Relaxed structures from a DFT study of a vacancy of In in InP (F-43m)

They can include metastable forms, forms that only their symmetry keeps from distorting, and reference structures, such as a clean host or a free molecule. Many lattices were held, and may come from another functional. Learned potentials proposed many of the starting structures, and made any amorphous part.

A supercell with the defect (107 In and 108 P atoms, net moment 1 μB), relaxed in HSE06:
215
Lattice="0 0 17.7201 0 17.7203 0 -17.7203 0 0" pbc="T T T"
In -14.782 8.883 0.001
In -8.849 8.87 0.002
In -2.945 8.876 0.015
In -5.882 11.847 0.019
In -0.021 11.874 0.017
In -8.852 14.775 0.01
In -2.918 2.9 0.059
In -14.809 14.809 0.07
In -2.904 15.113 0.424
P -16.307 1.393 1.298
P -4.395 1.407 1.484
P -10.326 1.479 1.474
P -13.275 4.447 1.474
P -7.365 4.414 1.47
P -1.466 4.443 1.462
P -16.248 7.393 1.476
P -10.326 7.389 1.476
P -4.426 7.384 1.472
P -13.299 10.347 1.477
P -7.374 10.347 1.478
P -1.478 10.356 1.485
P -16.283 13.332 1.516
P -10.335 13.289 1.472
P -4.419 13.315 1.516
P -7.369 16.242 1.478
P -13.255 16.253 1.468
In -2.903 17.294 2.607
In -11.814 2.947 2.944
In -5.879 2.918 2.935
In -0.087 2.854 2.896
In -14.79 5.891 2.945
In -8.851 5.893 2.944
In -11.828 8.851 2.948
In -0.182 14.869 2.852
In -14.809 17.65 2.912
In -8.852 17.71 2.945
In -2.956 5.907 2.951
In -5.912 8.852 2.955
In -0.007 8.871 2.95
In -14.783 11.83 2.954
In -8.88 11.793 2.957
In -2.97 11.81 2.985
In -5.944 14.725 2.995
In -11.802 14.757 2.964
P -1.556 1.257 4.233
P -13.341 1.461 4.37
P -7.375 1.464 4.42
P -16.283 4.348 4.355
P -10.335 4.419 4.424
P -4.416 4.403 4.414
P -13.31 7.369 4.424
P -7.383 7.367 4.432
P -1.473 7.38 4.426
P -16.247 10.336 4.431
P -10.351 10.315 4.437
P -4.443 10.315 4.447
P -13.287 13.286 4.434
P -1.479 13.28 4.441
P -16.283 16.205 4.389
P -10.335 16.248 4.431
P -4.419 16.204 4.405
P -7.427 13.26 4.46
In -2.933 2.833 5.791
In -0.021 17.704 5.846
In -11.841 0.002 5.879
In -14.789 2.935 5.883
In -8.852 2.941 5.896
In -11.818 5.899 5.897
In -5.894 5.884 5.902
In -0.004 5.862 5.871
In -8.86 8.847 5.909
In -2.951 8.849 5.916
In -14.777 8.853 5.904
In -11.82 11.803 5.917
In -5.918 11.799 5.921
In -0.004 11.812 5.908
In -2.97 14.735 5.911
In -14.782 14.766 5.89
In -8.88 14.763 5.927
In -5.882 17.701 5.873
P -1.495 4.363 7.315
P -16.272 1.457 7.351
P -10.343 1.466 7.366
P -4.416 1.456 7.359
P -13.306 4.416 7.362
P -7.381 4.417 7.381
P -16.265 7.363 7.366
P -10.343 7.375 7.385
P -4.428 7.368 7.389
P -13.305 10.328 7.392
P -7.392 10.32 7.4
P -1.476 10.327 7.393
P -16.247 13.289 7.384
P -10.351 13.283 7.405
P -4.443 13.272 7.405
P -13.299 16.243 7.374
P -7.374 16.242 7.373
P -1.478 16.235 7.364
In -14.782 -0.001 8.837
In -5.887 2.942 8.842
In -0.007 2.945 8.834
In -11.814 2.952 8.842
In -14.771 5.906 8.844
In -2.938 5.874 8.833
In -0.007 14.77 8.85
In -8.849 17.719 8.85
In -2.945 17.706 8.845
In -8.855 5.903 8.855
In -11.816 8.859 8.861
In -5.9 8.851 8.869
In -0.002 8.854 8.866
In -14.777 11.816 8.867
In -8.86 11.811 8.873
In -2.951 11.804 8.872
In -11.828 14.772 8.87
In -5.912 14.765 8.869
P -13.298 1.476 10.312
P -7.359 1.469 10.336
P -1.477 1.473 10.323
P -16.256 4.432 10.314
P -10.336 4.427 10.327
P -4.42 4.419 10.33
P -13.302 7.388 10.332
P -7.385 7.38 10.34
P -1.489 7.384 10.337
P -10.343 10.335 10.345
P -1.473 13.295 10.34
P -16.248 16.245 10.327
P -10.325 16.245 10.331
P -4.426 16.248 10.336
P -4.428 10.331 10.352
P -16.265 10.355 10.357
P -13.31 13.296 10.351
P -7.383 13.288 10.353
In -17.708 0.015 11.797
In -11.808 0.011 11.789
In -5.876 0.004 11.84
In -2.944 2.946 11.812
In -14.764 2.966 11.787
In -8.843 2.958 11.8
In -17.715 5.918 11.802
In -11.809 5.916 11.804
In -5.891 5.911 11.809
In -14.771 8.876 11.814
In -8.855 8.865 11.817
In -2.938 8.887 11.847
In -11.818 11.823 11.821
In -5.894 11.818 11.836
In -14.79 14.775 11.829
In -8.851 14.776 11.827
In -2.955 14.769 11.813
In -0.004 11.85 11.858
P -16.234 1.487 13.269
P -10.33 1.483 13.27
P -4.373 1.466 13.341
P -13.293 4.443 13.277
P -7.368 4.432 13.289
P -1.475 4.442 13.278
P -16.256 7.406 13.288
P -10.336 7.393 13.293
P -4.42 7.39 13.301
P -7.381 10.339 13.303
P -13.306 10.358 13.304
P -10.335 13.296 13.301
P -4.416 13.306 13.317
P -13.274 16.246 13.272
P -7.365 16.25 13.306
P -1.466 16.258 13.277
P -1.495 10.405 13.356
P -16.283 13.365 13.372
In -14.732 0.023 14.734
In -17.701 2.98 14.741
In -11.796 2.973 14.747
In -8.864 0.005 14.755
In -5.895 2.949 14.771
In -14.764 5.934 14.754
In -8.843 5.92 14.763
In -2.944 5.908 14.774
In -11.814 8.878 14.768
In -5.887 8.878 14.779
In -0.007 8.886 14.775
In -14.789 11.837 14.785
In -8.852 11.824 14.779
In -11.814 14.776 14.774
In -5.879 14.785 14.802
In -2.918 17.662 14.821
In -2.933 11.929 14.886
In -0.087 14.825 14.866
P -13.264 1.491 16.229
P -7.403 1.489 16.231
P -10.33 4.45 16.237
P -16.235 4.451 16.233
P -13.298 7.408 16.244
P -1.477 7.397 16.247
P -10.326 16.246 16.241
P -1.302 1.394 16.326
P -4.373 4.379 16.254
P -7.359 7.384 16.251
P -16.272 10.37 16.263
P -10.343 10.354 16.254
P -4.416 10.361 16.264
P -7.375 13.3 16.255
P -13.341 13.35 16.26
P -4.395 16.237 16.313
P -16.306 16.423 16.327
P -1.555 13.487 16.463
P -16.952 0.762 16.958
In -11.793 0.018 17.702
In -5.918 0.024 17.696
In -14.733 2.986 17.696
In -8.864 2.965 17.715
In -17.708 5.923 17.705
In -11.808 5.93 17.709
In -5.876 5.88 17.716
In -11.842 11.841 17.718

A supercell with the defect (107 In and 108 P atoms, net moment 3 μB), relaxed in HSE06:
215
Lattice="0 0 17.7201 0 17.7203 0 -17.7203 0 0" pbc="T T T"
In -5.904 0.002 -0.001
In -14.801 2.911 0.002
In -8.861 2.951 0.002
In -2.961 2.959 0.037
In -11.824 5.895 -0.001
In -5.907 5.907 0.003
In -0.002 5.905 0
In -14.769 8.861 0.002
In -8.862 8.863 0.002
In -2.951 8.862 0.003
In -17.716 11.818 0.003
In -11.821 11.821 0.002
In -5.894 11.826 -0.001
In -14.792 14.79 0.009
In -8.86 14.769 0.002
In -2.903 14.809 0.01
In -11.817 17.716 0.004
P -16.305 1.407 1.421
P -1.386 16.324 1.4
P -10.337 1.474 1.476
P -4.433 1.469 1.487
P -13.309 4.41 1.47
P -7.385 4.428 1.476
P -1.471 4.434 1.486
P -16.246 7.383 1.475
P -10.341 7.379 1.474
P -4.429 7.385 1.476
P -13.291 10.335 1.476
P -7.378 10.342 1.473
P -1.474 10.337 1.476
P -16.245 13.29 1.482
P -10.335 13.291 1.476
P -4.408 13.312 1.469
P -13.289 16.243 1.48
P -7.382 16.246 1.475
In 0 2.911 2.925
In -14.772 5.9 2.949
In -5.898 14.772 2.949
In -0.008 14.806 2.916
In -14.8 17.718 2.925
In -2.903 17.711 2.914
In -8.86 -0.002 2.951
In -11.82 2.947 2.951
In -5.909 2.951 2.958
In -8.861 5.905 2.952
In -2.953 5.91 2.958
In -11.815 8.859 2.952
In -5.906 8.862 2.952
In 0.001 8.861 2.952
In -14.768 11.815 2.954
In -8.858 11.815 2.952
In -2.948 11.821 2.95
In -11.814 14.767 2.954
P -13.306 1.468 4.415
P -7.387 1.473 4.431
P -1.477 1.474 4.434
P -16.251 4.411 4.413
P -10.338 4.427 4.427
P -4.431 4.431 4.433
P -13.294 7.381 4.427
P -7.386 7.386 4.428
P -1.473 7.387 4.431
P -16.245 10.335 4.43
P -10.334 10.335 4.428
P -4.426 10.339 4.427
P -13.288 13.288 4.432
P -7.381 13.294 4.426
P -1.468 13.307 4.413
P -16.244 16.24 4.43
P -10.335 16.245 4.43
P -4.408 16.252 4.41
In -5.894 0.001 5.894
In -14.77 2.948 5.901
In -8.862 2.951 5.906
In -2.952 2.951 5.907
In -11.815 5.906 5.905
In -5.909 5.909 5.908
In -0.001 5.896 5.897
In -14.769 8.859 5.905
In -8.86 8.861 5.906
In -2.951 8.863 5.907
In -11.811 11.812 5.908
In -5.905 11.815 5.905
In 0.001 11.825 5.896
In -14.769 14.768 5.905
In -8.858 14.768 5.906
In -2.948 14.77 5.899
In -17.717 17.718 5.902
In -11.823 17.719 5.897
P -16.245 1.474 7.384
P -10.341 1.473 7.379
P -4.429 1.474 7.385
P -13.293 4.427 7.382
P -7.386 4.43 7.384
P -1.475 4.429 7.385
P -16.247 7.38 7.379
P -10.337 7.384 7.383
P -4.429 7.387 7.384
P -13.291 10.335 7.385
P -7.384 10.337 7.383
P -1.472 10.342 7.378
P -16.245 13.291 7.385
P -10.334 13.292 7.385
P -4.427 13.293 7.381
P -13.291 16.244 7.385
P -7.378 16.247 7.378
P -1.474 16.245 7.383
In -14.769 -0.001 8.859
In -8.862 -0.001 8.856
In -11.813 2.952 8.857
In -5.907 2.952 8.859
In 0.002 2.951 8.858
In -14.768 5.906 8.858
In -8.861 5.908 8.859
In -2.952 5.907 8.859
In -11.814 8.86 8.86
In -5.907 8.861 8.859
In 0 8.863 8.856
In -14.769 11.815 8.861
In -8.86 11.814 8.859
In -2.951 11.814 8.857
In -11.815 14.769 8.861
In -5.906 14.768 8.858
In 0.001 14.769 8.859
In -2.951 17.718 8.858
P -13.289 1.473 10.333
P -7.385 1.474 10.335
P -1.475 1.475 10.334
P -16.245 4.429 10.335
P -10.336 4.429 10.334
P -4.429 4.429 10.335
P -13.292 7.386 10.334
P -7.385 7.385 10.335
P -1.474 7.386 10.335
P -16.247 10.34 10.34
P -10.337 10.337 10.336
P -4.429 10.336 10.334
P -13.293 13.293 10.338
P -7.386 13.292 10.334
P -1.473 13.289 10.333
P -16.246 16.245 10.337
P -10.34 16.246 10.34
P -4.429 16.245 10.335
In -11.822 0.002 11.822
In -0.001 0.001 11.814
In -2.95 2.95 11.813
In -14.762 2.954 11.809
In -8.861 2.952 11.813
In -17.717 5.907 11.813
In -11.812 5.909 11.811
In -5.907 5.907 11.813
In -14.768 8.862 11.815
In -8.861 8.861 11.812
In -2.952 8.861 11.813
In -11.814 11.815 11.814
In -5.909 11.812 11.811
In -0.002 11.822 11.822
In -14.771 14.771 11.819
In -8.861 14.768 11.815
In -2.954 14.762 11.809
In -5.908 17.717 11.813
P -16.236 1.472 13.284
P -10.335 1.474 13.291
P -4.427 1.474 13.293
P -13.288 4.431 13.289
P -7.385 4.429 13.291
P -1.474 4.427 13.293
P -16.245 7.385 13.292
P -10.335 7.386 13.291
P -4.429 7.385 13.291
P -13.292 10.338 13.293
P -7.386 10.336 13.291
P -1.475 10.336 13.292
P -16.25 13.306 13.307
P -10.338 13.293 13.293
P -4.431 13.288 13.289
P -13.306 16.25 13.308
P -7.385 16.244 13.292
P -1.472 16.236 13.285
In -14.792 0.005 14.802
In -8.861 -0.002 14.769
In -17.686 2.96 14.762
In -11.812 2.953 14.768
In -5.908 2.95 14.771
In -14.762 5.91 14.768
In -8.861 5.907 14.768
In -2.95 5.907 14.771
In -11.813 8.862 14.769
In -5.907 8.861 14.768
In 0.001 8.862 14.769
In -14.77 11.818 14.772
In -8.862 11.814 14.769
In -2.953 11.813 14.769
In -11.818 14.77 14.772
In -5.909 14.763 14.769
In -0.006 14.79 14.802
In -2.961 17.686 14.762
P -13.285 1.477 16.246
P -7.386 1.475 16.246
P -1.522 1.521 16.201
P -16.236 4.435 16.25
P -10.335 4.429 16.246
P -4.427 4.427 16.246
P -13.289 7.387 16.247
P -7.385 7.385 16.246
P -1.475 7.386 16.246
P -16.245 10.336 16.246
P -10.34 10.34 16.248
P -4.429 10.335 16.246
P -7.386 13.289 16.247
P -1.478 13.286 16.248
P -10.336 16.244 16.246
P -13.303 13.303 16.251
P -4.434 16.234 16.251
P -16.285 16.282 16.294
